Relaxed point defects in LuSc3S8Ag4 (P3m1)

Each is one defect in a periodic cell, named by the atoms that it adds and removes. Nearby atoms may have rearranged, and its site needn't be the most stable one. Unless it was free, the lattice is the bulk crystal's, which may come from another functional.

S in place of one Lu atom (Ag12Lu2S25Sc9, charge -3), loosely relaxed in r2SCAN:
48
Lattice="7.6375 0 -6.7363 -3.8188 6.6143 -6.7363 3.8188 6.6143 6.7363" pbc="T T T"
Ag 1.928 5.407 -9.723
Ag 5.716 5.422 -9.728
Ag 3.869 8.678 -9.323
S 5.857 7.63 -8.266
S 3.824 4.337 -8.245
S 1.852 7.667 -8.227
Sc 5.879 3.122 -6.751
Lu 3.841 6.577 -6.817
Sc 5.748 9.996 -6.752
Sc -0.102 6.508 -6.746
Sc 1.91 9.876 -6.742
S 7.617 1.37 -6.161
S 3.873 2.163 -5.503
S 7.618 8.778 -5.495
S -1.843 5.416 -5.402
S 1.889 5.44 -5.418
S 5.745 5.492 -5.42
S -0.021 8.724 -5.436
S 3.823 8.82 -5.429
S 5.674 12.038 -5.406
S 7.635 2.927 -4.833
Ag 3.878 2.352 -3.13
Ag 7.396 8.847 -3.12
Ag 0.101 9.038 -3.054
Ag 1.993 5.473 -2.979
Ag 5.555 5.507 -2.986
Ag 3.807 8.766 -2.997
S 2.206 1.145 -1.69
S 9.235 7.784 -1.726
S 0.03 4.334 -1.475
S 7.605 4.419 -1.477
S 1.884 7.673 -1.504
S 5.699 7.693 -1.482
S -0.003 10.926 -1.458
S 3.808 10.955 -1.5
S 3.81 4.34 -1.429
Sc 1.775 3.096 0.045
Sc 0.024 6.54 0.004
Sc 7.756 6.538 -0.007
Lu 3.819 6.608 0.031
Sc 5.73 9.889 -0.027
Sc 1.89 9.971 0.021
S 5.788 5.432 1.354
S 1.896 5.472 1.354
S 3.843 8.86 1.387
Ag 2.32 5.711 3.763
Ag 5.358 5.67 3.767
Ag 3.826 8.336 3.829

S in place of one Lu atom (Ag12Lu2S25Sc9, charge -2, atomic moments summing to 0.8 μB), relaxed in r2SCAN:
48
Lattice="7.6375 0 -6.7363 -3.8188 6.6143 -6.7363 3.8188 6.6143 6.7363" pbc="T T T"
Ag 1.889 5.391 -9.703
Ag 5.765 5.453 -9.699
Ag 3.802 8.7 -9.355
S 3.825 4.35 -8.237
S 5.806 7.65 -8.233
S 1.844 7.662 -8.177
Sc 5.852 3.164 -6.819
Sc -0.074 6.49 -6.673
Lu 3.836 6.559 -6.749
Sc 1.905 9.885 -6.703
Sc 5.743 9.988 -6.728
S 7.614 1.322 -6.364
S 3.881 2.163 -5.5
S 7.638 8.772 -5.476
S -1.837 5.408 -5.37
S 1.89 5.411 -5.38
S 5.783 5.441 -5.419
S -0.043 8.731 -5.426
S 3.813 8.818 -5.401
S 5.645 12.044 -5.377
S 7.669 2.763 -4.929
Ag 4.046 2.344 -3.118
Ag 7.29 8.952 -3.114
Ag 5.594 5.446 -2.997
Ag 2.019 5.512 -2.956
Ag 3.834 8.8 -2.967
Ag 0.078 8.997 -3.038
S 9.208 7.823 -1.778
S 2.247 1.193 -1.736
S 0.043 4.359 -1.497
S 7.606 4.4 -1.457
S 1.882 7.685 -1.503
S 5.716 7.677 -1.494
S -0.012 10.927 -1.47
S 3.807 10.971 -1.472
S 3.829 4.333 -1.441
Sc 1.825 3.134 -0.033
Sc 7.721 6.521 0.029
Sc 0.026 6.551 -0.017
Lu 3.813 6.603 0.028
Sc 5.721 9.878 -0.027
Sc 1.894 9.973 0.021
S 1.872 5.435 1.344
S 5.779 5.438 1.379
S 3.848 8.853 1.385
Ag 2.307 5.739 3.738
Ag 5.318 5.722 3.778
Ag 3.806 8.333 3.823

S in place of one Sc atom (Ag12Lu3S25Sc8, charge +1), loosely relaxed in r2SCAN:
48
Lattice="7.6375 0 -6.7363 -3.8188 6.6143 -6.7363 3.8188 6.6143 6.7363" pbc="T T T"
Ag 5.76 5.462 -9.7
Ag 1.617 5.685 -9.689
Ag 3.672 8.957 -9.641
S 3.738 4.423 -8.277
S 1.834 7.777 -8.211
S 5.692 7.784 -8.221
Sc 5.673 3.409 -6.947
Sc -0.057 6.495 -6.893
Sc 7.535 6.601 -6.893
Sc 1.912 3.297 -6.696
Lu 3.765 6.642 -6.702
Sc 5.74 9.93 -6.636
S 3.933 2.236 -5.458
S -1.844 5.461 -5.404
S 1.775 5.515 -5.385
S 5.8 5.456 -5.435
S 7.646 8.703 -5.413
S -0.196 8.934 -5.356
S 5.767 12.159 -5.356
S 7.854 2.355 -5.32
S 3.751 8.916 -5.346
Ag 3.358 2.443 -3.125
Ag 5.435 5.668 -3.054
Ag 0.329 2.404 -2.985
Ag 1.985 5.124 -2.997
Ag 3.879 8.471 -2.968
Ag -0.023 8.703 -2.953
Ag 7.874 8.964 -3.019
Ag 2.059 12.178 -2.971
Ag 9.651 5.5 -2.894
S 1.972 1.022 -1.538
S 3.925 4.374 -1.522
S -0.063 4.465 -1.518
S 1.867 7.683 -1.501
S 9.583 7.743 -1.511
S 5.853 7.752 -1.498
S 0.005 10.925 -1.458
S 3.819 10.909 -1.481
S 7.698 4.443 -1.432
Sc 5.797 3.397 -0.095
Lu 3.901 6.583 -0.115
Lu 0.072 13.189 -0.091
Sc 7.704 6.623 0.026
Sc 1.904 9.854 0.036
S 1.917 3.305 0.605
S 5.793 5.489 1.34
S 1.89 5.258 1.415
S 3.817 8.778 1.359

S in place of one Sc atom (Ag12Lu3S25Sc8, charge -1), loosely relaxed in r2SCAN:
48
Lattice="7.6375 0 -6.7363 -3.8188 6.6143 -6.7363 3.8188 6.6143 6.7363" pbc="T T T"
Ag 5.902 5.427 -9.687
Ag 1.827 5.533 -9.683
Ag 3.681 8.873 -9.561
S 3.746 4.388 -8.26
S 5.746 7.733 -8.299
S 1.78 7.716 -8.228
Sc -0.088 6.555 -6.817
Lu 3.774 6.612 -6.781
Lu 7.587 0.01 -6.677
Sc 5.704 3.279 -6.693
Sc 5.72 9.887 -6.748
S 3.691 2.2 -5.457
S 7.634 8.707 -5.478
S -1.88 5.452 -5.371
S 1.796 5.511 -5.396
S 5.784 5.51 -5.429
S 3.758 8.872 -5.435
S 0.103 8.988 -5.365
S 5.619 12.009 -5.375
S 7.141 2.032 -5.189
Ag 3.385 2.337 -3.06
Ag 7.881 8.971 -3.1
Ag 0.393 2.39 -3.042
Ag 1.862 5.042 -2.99
Ag 5.659 5.547 -3.01
Ag 3.827 8.747 -3.001
Ag 0.227 8.836 -2.953
S 3.947 4.381 -1.611
S 5.832 7.795 -1.603
S 7.75 4.461 -1.537
S 1.897 7.656 -1.519
S 9.503 7.763 -1.485
S -0.02 10.951 -1.454
S 3.732 10.992 -1.507
S 1.894 1.056 -1.408
S -0.067 4.373 -1.42
Sc 5.812 3.379 -0.207
Sc -0.074 6.542 -0.17
Lu 3.93 6.585 -0.2
Sc 5.672 9.941 -0.054
Sc 7.662 6.62 -0.022
Sc 1.874 9.867 -0.013
S 2.059 3.344 1.178
S 5.806 5.459 1.281
S 3.784 8.789 1.307
S 2.055 5.437 1.395
Ag 5.715 5.836 3.668
Ag 2.346 5.824 3.752

S in place of one Sc atom (Ag12Lu3S25Sc8, charge -3), relaxed in r2SCAN:
48
Lattice="7.6375 0 -6.7363 -3.8188 6.6143 -6.7363 3.8188 6.6143 6.7363" pbc="T T T"
Ag 2.011 5.546 -9.72
Ag 5.46 5.489 -9.748
Ag 3.677 8.934 -9.731
S 1.83 7.731 -8.256
S 5.62 7.748 -8.276
S 3.715 4.333 -8.202
Lu 3.757 6.613 -6.754
Sc 5.709 9.943 -6.78
Sc 5.768 3.316 -6.731
Sc -0.052 6.776 -6.721
Sc 1.865 3.317 -6.626
S 5.774 5.531 -5.48
S 7.623 8.843 -5.5
S 3.81 2.199 -5.376
S 7.506 2.266 -5.397
S -1.89 5.557 -5.42
S 3.871 8.895 -5.418
S 5.696 12.119 -5.403
S 1.87 5.457 -5.348
S 0.678 8.441 -4.897
Ag 8.906 5.762 -3.111
Ag 5.849 5.968 -3.122
Ag 7.591 8.519 -3.113
Ag 3.914 8.884 -2.982
Ag 1.903 11.728 -3.045
Ag 0.409 2.448 -2.926
Ag 3.448 2.456 -2.937
Ag 1.888 5.088 -2.875
Ag -0.138 8.919 -2.681
S 1.914 0.756 -1.814
S 4.14 4.622 -1.807
S -0.24 4.527 -1.616
S 1.928 7.761 -1.525
S 9.475 7.775 -1.498
S -0.079 11.065 -1.463
S 7.614 4.428 -1.42
S 5.765 7.822 -1.383
S 3.835 11.033 -1.418
Lu 0.026 0.144 -0.063
Sc 0.041 6.57 -0.091
Sc 5.556 3.271 -0.033
Lu 3.737 6.556 -0.008
Sc 1.9 9.972 -0.03
Sc 7.642 6.624 0.056
S 3.148 2.59 0.511
S 5.724 5.437 1.302
S 1.792 5.574 1.306
S 3.744 8.861 1.381

Ag in place of one S atom (Ag13Lu3S23Sc9, charge +1), loosely relaxed in r2SCAN:
48
Lattice="7.6375 0 -6.7363 -3.8188 6.6143 -6.7363 3.8188 6.6143 6.7363" pbc="T T T"
Lu 3.823 6.582 -13.38
Ag 2.006 5.44 -9.622
Ag 5.674 5.594 -9.636
S 1.869 7.767 -8.192
S 3.901 4.408 -8.127
S 5.773 7.764 -8.149
Sc 5.8 3.198 -6.854
Lu 3.773 6.715 -6.785
Sc 1.906 3.367 -6.731
Sc -0.026 6.671 -6.703
Sc 5.715 9.958 -6.678
Sc 1.93 9.96 -6.598
S 3.85 2.238 -5.377
S -0.013 8.869 -5.356
S 7.703 8.884 -5.413
S 7.635 2.272 -5.327
S -1.817 5.521 -5.314
S 1.883 5.533 -5.33
S 3.838 8.903 -5.28
S 5.659 12.115 -5.319
Ag 4.49 4.606 -4.481
Ag 7.044 5.415 -4.362
Ag 5.013 7.215 -3.827
Ag 6.62 2.848 -3.152
Ag 7.624 8.208 -3.1
Ag 2.379 5.845 -2.965
Ag 3.651 2.252 -2.928
Ag -0.038 2.471 -2.884
Ag 9.599 5.411 -2.86
Ag 0.02 8.68 -2.945
Ag 1.975 12.085 -2.851
S 9.557 7.723 -1.487
S 2.012 7.865 -1.504
S 1.891 1.149 -1.435
S 3.817 4.402 -1.382
S 7.617 4.445 -1.401
S -0.009 4.518 -1.354
S 5.765 7.777 -1.398
S 0.03 10.994 -1.438
S 3.875 11.09 -1.407
Sc 0.18 6.846 -0.184
Sc 7.62 6.597 0.045
Sc 2.023 10.016 0.034
Sc 1.911 3.334 0.052
Lu 3.853 6.661 0.089
S 5.786 5.535 1.45
S 1.806 5.555 1.417
S 3.872 8.92 1.428

Ag in place of one S atom (Ag13Lu3S23Sc9, charge +3), loosely relaxed in r2SCAN:
48
Lattice="7.6375 0 -6.7363 -3.8188 6.6143 -6.7363 3.8188 6.6143 6.7363" pbc="T T T"
Ag 3.777 8.098 -9.786
Ag 1.918 5.646 -9.662
Ag 5.737 5.681 -9.675
S 3.827 4.44 -8.232
S 1.843 7.841 -8.17
S 5.759 7.822 -8.165
Sc 5.735 3.337 -6.805
Sc 1.903 3.379 -6.715
Sc -0.035 6.541 -6.724
Lu 3.768 6.656 -6.718
Lu 7.62 13.157 -6.721
Sc 5.97 9.771 -6.462
Sc 1.7 9.785 -6.444
S 7.612 2.222 -5.369
S -1.874 5.437 -5.364
S 5.784 5.52 -5.385
S 3.832 8.93 -5.379
S 5.647 12.03 -5.372
S 3.866 2.388 -5.332
S 1.849 5.513 -5.347
S -0.176 8.719 -5.322
S 7.835 8.677 -5.331
Ag 7.624 4.394 -3.986
Ag 5.106 5.873 -3.066
Ag 3.53 2.333 -2.957
Ag 7.319 9.052 -3.014
Ag -0.142 2.114 -2.916
Ag 2.046 5.398 -2.923
Ag 0.151 8.695 -2.94
Ag 4.023 8.773 -2.937
Ag 1.779 12.023 -2.917
S 1.891 1.065 -1.492
S 0.011 4.399 -1.487
S 1.982 7.689 -1.483
S 3.83 11.012 -1.503
S 3.918 4.346 -1.384
S 5.863 7.67 -1.391
S 9.422 7.689 -1.427
S -0.083 10.906 -1.443
Sc 0.058 6.595 -0.078
Sc 1.888 3.26 -0.05
Sc 2.006 9.903 0.007
Lu 3.897 6.623 0.104
Sc 7.681 6.847 0.291
S 1.889 5.438 1.373
S 5.867 5.437 1.379
S 3.882 8.893 1.4
Ag 2.491 5.885 3.686

Ag in place of one S atom (Ag13Lu3S23Sc9, charge -1), relaxed in r2SCAN:
48
Lattice="7.6375 0 -6.7363 -3.8188 6.6143 -6.7363 3.8188 6.6143 6.7363" pbc="T T T"
Ag 1.897 5.54 -9.612
Ag 5.704 5.568 -9.579
S 5.707 7.844 -8.269
S 3.774 4.429 -8.224
S 1.932 7.796 -7.981
Sc 5.811 3.359 -7.153
Lu 3.95 6.618 -6.702
Sc 1.881 3.433 -6.637
Sc -0.02 6.678 -6.602
Sc 5.842 9.917 -6.648
Sc 1.881 10 -6.483
S 3.931 2.326 -5.46
S 7.534 2.368 -5.462
S 7.746 8.76 -5.453
S -1.887 5.539 -5.298
S -0.06 8.872 -5.263
S 5.739 12.144 -5.302
Ag 6.148 5.392 -5.17
S 1.907 5.58 -5.244
S 3.903 8.915 -5.247
Ag 3.811 4.335 -3.955
Ag 5.972 7.999 -3.909
Ag 3.295 7.073 -3.544
Ag 4.641 1.604 -3.301
Ag 7.042 3.346 -3.312
Ag 8.278 6.248 -3.283
Ag 0.024 2.104 -2.851
Ag 0.034 8.922 -2.846
Ag 1.958 12.223 -2.787
Ag 5.634 5.679 -2.453
S 0.131 4.442 -1.676
S 9.497 7.666 -1.547
S 2.041 7.851 -1.519
S 2.024 1.2 -1.402
S 0.013 11.07 -1.425
S 3.852 11.117 -1.351
S 3.827 4.403 -1.221
S 7.662 4.394 -1.177
S 5.793 7.886 -1.234
Sc 0.082 6.686 -0.384
Lu 0.015 0.051 0.011
Sc 1.884 3.384 0.047
Sc 1.945 10.023 0.011
Sc 7.667 6.649 0.082
Lu 3.807 6.715 0.177
S 1.724 5.571 1.345
S 5.803 5.6 1.52
S 3.822 8.993 1.467

Ag in place of one S atom (Ag13Lu3S23Sc9, charge -3), loosely relaxed in r2SCAN:
48
Lattice="7.6375 0 -6.7363 -3.8188 6.6143 -6.7363 3.8188 6.6143 6.7363" pbc="T T T"
Ag 2.18 5.741 -9.923
Ag 5.113 5.642 -9.751
Ag 3.801 8.349 -9.62
S 5.891 7.52 -8.17
S 3.784 4.299 -8.096
S 1.75 7.501 -8.138
Sc 5.804 9.845 -6.972
Lu 3.83 6.575 -6.678
Sc 1.937 3.306 -6.573
Sc 5.694 3.316 -6.593
Sc -0.035 6.617 -6.578
S 5.629 12.006 -5.565
S 3.827 8.945 -5.527
S 7.632 2.146 -5.366
S 7.627 8.827 -5.367
S 3.832 2.147 -5.285
S -1.902 5.422 -5.318
S 5.791 5.528 -5.267
S 0.022 8.821 -5.32
S 1.876 5.503 -5.241
Ag 5.145 2.978 -3.26
Ag 7.626 7.434 -3.283
Ag -1.382 9.59 -3.32
Ag 3.454 9.206 -3.124
Ag 2.241 12.022 -3.064
Ag 0.253 2.265 -2.857
Ag 1.606 5.659 -2.852
Ag 5.513 5.701 -2.762
Ag 9.743 5.667 -2.778
Ag 7.627 4.269 -1.999
S 2.027 1.069 -1.461
S 3.605 4.354 -1.478
S 1.924 7.769 -1.451
S 9.595 7.927 -1.481
S 0.264 10.929 -1.526
S 5.684 7.926 -1.43
S -0.029 4.394 -1.331
S 3.876 11.006 -1.317
Sc 5.651 3.263 -0.18
Sc 7.641 6.67 -0.184
Lu 0.015 13.174 -0.092
Sc 1.913 3.227 0.044
Lu 3.851 6.598 0.007
Sc 0.09 6.618 0.064
Sc 1.951 9.861 0.086
S 5.863 5.429 1.237
S 1.94 5.459 1.424
S 3.849 8.809 1.473

Ag in place of one S atom (Ag13Lu3S23Sc9, charge +2, atomic moments summing to 0.6 μB), relaxed in r2SCAN:
48
Lattice="7.6375 0 -6.7363 -3.8188 6.6143 -6.7363 3.8188 6.6143 6.7363" pbc="T T T"
Lu 3.838 6.581 -13.354
Ag 5.677 5.601 -9.664
Ag 1.991 5.413 -9.626
S 1.884 7.774 -8.257
S 3.898 4.387 -8.172
S 5.802 7.742 -8.179
Sc 5.773 3.126 -6.928
Lu 3.751 6.732 -6.86
Sc 1.912 3.364 -6.73
Sc 0.006 6.664 -6.721
Sc 5.758 9.933 -6.721
Sc 1.923 9.951 -6.657
S 3.889 2.281 -5.392
S 7.607 2.307 -5.371
S 7.712 8.828 -5.422
S -0.001 8.862 -5.387
S -1.782 5.523 -5.327
S 1.966 5.53 -5.333
S 3.86 8.881 -5.345
S 5.677 12.074 -5.323
Ag 4.426 4.679 -4.209
Ag 7.05 5.653 -3.983
Ag 4.751 7.46 -3.583
Ag 6.716 2.891 -3.177
Ag 3.628 2.161 -2.964
Ag 7.556 8.465 -3.046
Ag 0.023 8.784 -2.969
Ag 0.006 2.386 -2.894
Ag 1.966 5.676 -2.877
Ag 2.007 12.069 -2.873
S 9.54 7.666 -1.513
S 2.048 7.856 -1.539
S 1.897 1.124 -1.438
S 3.845 4.402 -1.441
S -0.003 4.497 -1.418
S 7.637 4.477 -1.435
S 5.778 7.732 -1.351
S 0.067 10.985 -1.419
S 3.888 11.081 -1.399
Sc 0.214 6.838 -0.241
Sc 1.926 3.322 0.005
Lu 3.838 6.622 0.108
Sc 7.645 6.575 0.088
Sc 2.041 9.996 0.051
S 1.725 5.528 1.386
S 5.793 5.491 1.442
S 3.886 8.896 1.423
Ag 2.193 5.353 3.773

Ag in place of one S atom (Ag13Lu3S23Sc9, charge -2, atomic moments summing to 0.6 μB), loosely relaxed in r2SCAN:
48
Lattice="7.6375 0 -6.7363 -3.8188 6.6143 -6.7363 3.8188 6.6143 6.7363" pbc="T T T"
Ag 2.279 5.573 -9.854
Ag 3.817 8.154 -9.772
Ag 5.293 5.54 -9.721
S 1.783 7.566 -8.161
S 5.842 7.578 -8.172
S 3.786 4.318 -8.102
Sc 5.846 9.879 -6.879
Lu 3.82 6.598 -6.654
Sc 1.939 3.302 -6.581
Sc 5.693 3.339 -6.627
Sc -0.039 6.61 -6.627
S 3.829 8.965 -5.507
S 5.655 12.038 -5.516
S 7.602 2.174 -5.4
S 7.665 8.825 -5.398
S 3.847 2.157 -5.293
S -1.891 5.437 -5.338
S 1.858 5.502 -5.268
S 5.804 5.537 -5.28
S -0.02 8.807 -5.297
Ag 5.14 2.93 -3.214
Ag 7.584 7.691 -3.226
Ag 3.251 9.302 -3.158
Ag -1.37 9.581 -3.239
Ag 2.158 12.138 -3.017
Ag 0.231 2.273 -2.872
Ag 1.701 5.635 -2.864
Ag 5.621 5.649 -2.764
Ag 9.614 5.662 -2.803
Ag 7.632 4.097 -1.976
S 2.023 1.093 -1.475
S 3.607 4.355 -1.465
S 1.926 7.769 -1.477
S 9.569 7.869 -1.51
S 0.262 10.935 -1.524
S -0.047 4.407 -1.377
S 5.719 7.867 -1.434
S 3.908 11.012 -1.354
Sc 5.605 3.266 -0.089
Sc 7.64 6.656 -0.116
Sc 0.078 6.618 0.016
Lu 3.837 6.595 0.004
Sc 1.909 3.251 0.051
Sc 1.985 9.876 0.054
S 5.846 5.435 1.274
S 1.902 5.477 1.416
S 3.864 8.817 1.452
Lu 3.84 6.559 6.627

Ag in place of one Lu atom (Ag13Lu2S24Sc9, charge -2), loosely relaxed in r2SCAN:
48
Lattice="7.6375 0 -6.7363 -3.8188 6.6143 -6.7363 3.8188 6.6143 6.7363" pbc="T T T"
Ag 3.84 6.601 -11.998
Ag 1.899 5.547 -9.666
Ag 5.693 5.532 -9.655
Ag 3.844 8.777 -9.659
S 3.801 4.349 -8.28
S 5.795 7.733 -8.274
S 1.867 7.751 -8.269
Sc 5.78 3.27 -6.777
Sc -0.031 6.574 -6.753
Lu 3.829 6.609 -6.824
Sc 5.731 9.972 -6.781
S 3.832 2.207 -5.476
S 0.025 8.792 -5.461
S 7.62 8.803 -5.471
S 1.901 5.459 -5.43
S 5.784 5.487 -5.436
S 3.812 8.853 -5.436
S 7.653 2.454 -5.333
S -1.672 5.348 -5.321
S 5.508 12.002 -5.343
Ag 3.424 2.016 -3.124
Ag 7.943 8.694 -3.097
Ag 0.051 9.222 -3.107
Ag 1.989 5.508 -2.996
Ag 5.599 5.605 -3.013
Ag 3.783 8.81 -2.998
S 3.844 4.327 -1.569
S 1.848 7.715 -1.573
S 5.766 7.766 -1.579
S 0.032 4.373 -1.508
S 7.649 4.439 -1.522
S 9.534 7.739 -1.46
S 3.789 11.012 -1.497
S 1.935 1.085 -1.409
S 0.002 11.009 -1.425
Sc 5.757 3.312 -0.057
Sc 0.008 6.585 -0.054
Lu 3.827 6.598 -0.117
Sc 7.697 6.614 -0.057
Sc 5.71 9.92 -0.059
Sc 1.9 3.257 -0.025
Sc 1.889 9.939 -0.03
S 1.877 5.492 1.306
S 5.773 5.48 1.297
S 3.83 8.835 1.303
Ag 2.26 5.708 3.707
Ag 5.29 5.762 3.668
Ag 3.871 8.431 3.71

Ag in place of one Sc atom (Ag13Lu3S24Sc8, charge -2), loosely relaxed in r2SCAN:
48
Lattice="7.6375 0 -6.7363 -3.8188 6.6143 -6.7363 3.8188 6.6143 6.7363" pbc="T T T"
Ag 5.832 5.448 -9.742
Ag 1.85 5.547 -9.736
Ag 3.754 8.838 -9.63
S 3.776 4.388 -8.293
S 1.834 7.716 -8.268
S 5.737 7.755 -8.27
Sc 5.76 3.324 -6.782
Sc -0.009 6.603 -6.768
Lu 3.807 6.614 -6.783
Sc 5.728 9.931 -6.799
S 3.804 2.197 -5.482
S 7.63 8.833 -5.481
S 1.868 5.442 -5.411
S -1.872 5.468 -5.421
S 5.792 5.491 -5.426
S 0.264 8.652 -5.365
S 3.859 8.872 -5.423
S 5.683 12.081 -5.429
S 7.387 2.154 -5.304
Ag 3.405 2.429 -3.106
Ag 7.656 8.865 -3.065
Ag 0.367 2.415 -3.001
Ag 1.919 5.068 -2.994
Ag 5.511 5.53 -3.037
Ag -0.013 8.813 -2.98
Ag 3.841 8.777 -2.994
Ag 1.918 12.337 -3.037
Ag 9.616 5.533 -2.902
S 1.964 1.052 -1.497
S 3.914 4.374 -1.513
S 7.663 4.432 -1.498
S -0.077 4.46 -1.481
S 1.901 7.704 -1.536
S 5.791 7.732 -1.543
S 9.527 7.779 -1.538
S 0.02 10.97 -1.515
S 3.806 10.978 -1.518
Sc 5.722 9.909 -0.076
Lu 0.015 0.044 -0.048
Sc 5.725 3.279 -0.05
Sc 0.026 6.593 -0.049
Lu 3.815 6.564 -0.044
Sc 7.666 6.612 -0.048
Sc 1.925 9.89 -0.04
S 5.8 5.449 1.309
S 3.835 8.867 1.32
Ag 1.959 3.273 1.415
S 1.847 5.746 1.431

Ag in place of one Sc atom (Ag13Lu3S24Sc8, charge -1, atomic moments summing to 0.8 μB), loosely relaxed in r2SCAN:
48
Lattice="7.6375 0 -6.7363 -3.8188 6.6143 -6.7363 3.8188 6.6143 6.7363" pbc="T T T"
Ag 5.693 5.458 -9.708
Ag 1.779 5.607 -9.717
Ag 3.699 8.817 -9.61
S 3.716 4.389 -8.283
S 5.745 7.752 -8.282
S 1.827 7.737 -8.236
Sc 5.678 3.364 -6.838
Lu 3.804 6.637 -6.774
Sc 5.76 9.924 -6.768
Lu 7.635 0.044 -6.727
Sc 0.028 6.613 -6.694
S 3.797 2.2 -5.46
S 7.656 8.771 -5.482
S 1.891 5.449 -5.365
S -1.866 5.487 -5.397
S 5.779 5.491 -5.446
S 3.878 8.888 -5.406
S 5.681 12.075 -5.396
S 7.314 2.211 -5.283
S 0.335 8.722 -5.315
Ag 3.396 2.459 -3.089
Ag 9.464 5.781 -3.067
Ag 7.754 8.875 -3.066
Ag 0.436 2.444 -3.027
Ag 5.64 5.607 -3.04
Ag 3.866 8.775 -2.971
Ag 1.943 5.189 -2.909
Ag 0.042 8.872 -2.93
Ag 1.874 12.232 -2.946
S 4.004 4.385 -1.563
S -0.127 4.437 -1.538
S 7.725 4.434 -1.498
S 1.911 7.692 -1.526
S 5.799 7.744 -1.52
S 9.532 7.762 -1.514
S -0.001 11.014 -1.517
S 3.792 10.998 -1.481
S 1.973 1.091 -1.43
Sc 5.804 3.342 -0.069
Sc 0.024 6.534 -0.066
Lu 3.839 6.53 -0.031
Sc 7.667 6.616 -0.028
Sc 1.901 9.91 -0.041
Sc 5.694 9.908 -0.019
Ag 1.927 2.859 0.891
S 1.864 5.404 1.306
S 3.789 8.825 1.332
S 5.825 5.474 1.359

Lu in place of one S atom (Ag12Lu4S23Sc9, charge +1, atomic moments summing to 1.2 μB), loosely relaxed in r2SCAN:
48
Lattice="7.6375 0 -6.7363 -3.8188 6.6143 -6.7363 3.8188 6.6143 6.7363" pbc="T T T"
Ag 3.699 7.683 -9.866
Ag 1.78 5.441 -9.612
Ag 5.718 5.455 -9.61
S 1.759 7.776 -8.178
S 5.646 7.758 -8.154
S 3.759 4.456 -8.099
Sc 5.618 3.279 -6.778
Lu 3.613 6.712 -6.666
Sc 5.617 9.985 -6.668
Sc 1.8 3.368 -6.602
Sc -0.035 6.587 -6.595
S -0.086 8.868 -5.363
S 7.575 8.896 -5.393
S 3.729 2.218 -5.33
S 7.575 2.324 -5.26
S -1.958 5.53 -5.293
S 3.737 8.963 -5.302
S 5.578 12.147 -5.315
S 1.804 5.514 -5.202
Ag 5.89 7.036 -4.613
Ag 4.294 4.835 -4.26
Lu 7.298 4.59 -4.014
Ag 3.61 7.438 -3.185
Ag 3.581 2.382 -2.904
Ag -0.017 8.728 -2.944
Ag 7.484 8.824 -2.938
Ag 1.942 12.006 -2.886
Ag -0.04 2.323 -2.844
S 9.422 7.729 -1.466
S 1.872 7.849 -1.457
S 1.867 1.093 -1.428
S -0.082 4.436 -1.356
S 7.541 4.45 -1.426
S 3.753 4.453 -1.433
S 5.669 7.839 -1.392
S -0.089 11.001 -1.435
S 3.77 11.058 -1.355
Sc 0.023 6.712 -0.212
Sc 1.929 3.299 -0.079
Lu 3.775 6.686 0.037
Sc 7.517 6.663 0.042
Sc 1.889 9.985 0.045
Sc 5.625 3.364 0.057
Lu 11.357 6.616 0.054
S 1.74 5.508 1.439
S 5.68 5.519 1.417
S 3.719 8.887 1.466
Ag 2.871 6.062 3.569

Lu in place of one S atom (Ag12Lu4S23Sc9, charge +3), loosely relaxed in r2SCAN:
48
Lattice="7.6375 0 -6.7363 -3.8188 6.6143 -6.7363 3.8188 6.6143 6.7363" pbc="T T T"
Lu 3.763 6.612 -13.382
Ag 3.693 7.743 -9.911
Ag 1.777 5.529 -9.59
Ag 5.778 5.606 -9.617
S 3.794 4.485 -8.196
S 5.68 7.838 -8.175
S 1.785 7.859 -8.187
Sc 5.633 3.227 -6.989
Lu 3.662 6.78 -6.755
Sc -0.054 6.655 -6.67
Sc 1.87 9.989 -6.553
Sc 5.648 9.992 -6.559
S 3.819 2.317 -5.379
S 7.598 8.82 -5.362
S -0.093 8.892 -5.356
S 7.534 2.427 -5.279
S 1.834 5.516 -5.322
S -1.904 5.565 -5.292
S 5.602 12.192 -5.282
S 3.78 8.907 -5.21
Ag 4.511 4.695 -4.578
Ag 5.579 7.125 -4.22
Lu 7.389 4.621 -3.883
Ag 2.479 5.989 -3.019
Ag -0.008 2.36 -2.874
Ag 3.583 2.386 -2.936
Ag -0.007 8.768 -2.945
Ag 7.514 8.902 -2.927
Ag 1.933 12.007 -2.855
S 9.458 7.713 -1.511
S 5.721 7.767 -1.459
S 1.897 7.884 -1.475
S 1.854 1.161 -1.428
S 3.789 4.455 -1.407
S -0.074 11.033 -1.384
S 3.78 11.079 -1.373
S 7.594 4.445 -1.34
S -0.076 4.515 -1.326
Sc 0.046 6.855 -0.22
Sc 1.944 3.335 -0.053
Lu 3.823 6.721 0.023
Sc 5.646 9.954 -0.007
Sc 7.543 6.662 0.068
Sc 1.922 10.039 0.06
S 1.701 5.579 1.447
S 3.782 8.934 1.432
S 5.708 5.582 1.46
Ag 2.948 6.048 3.535
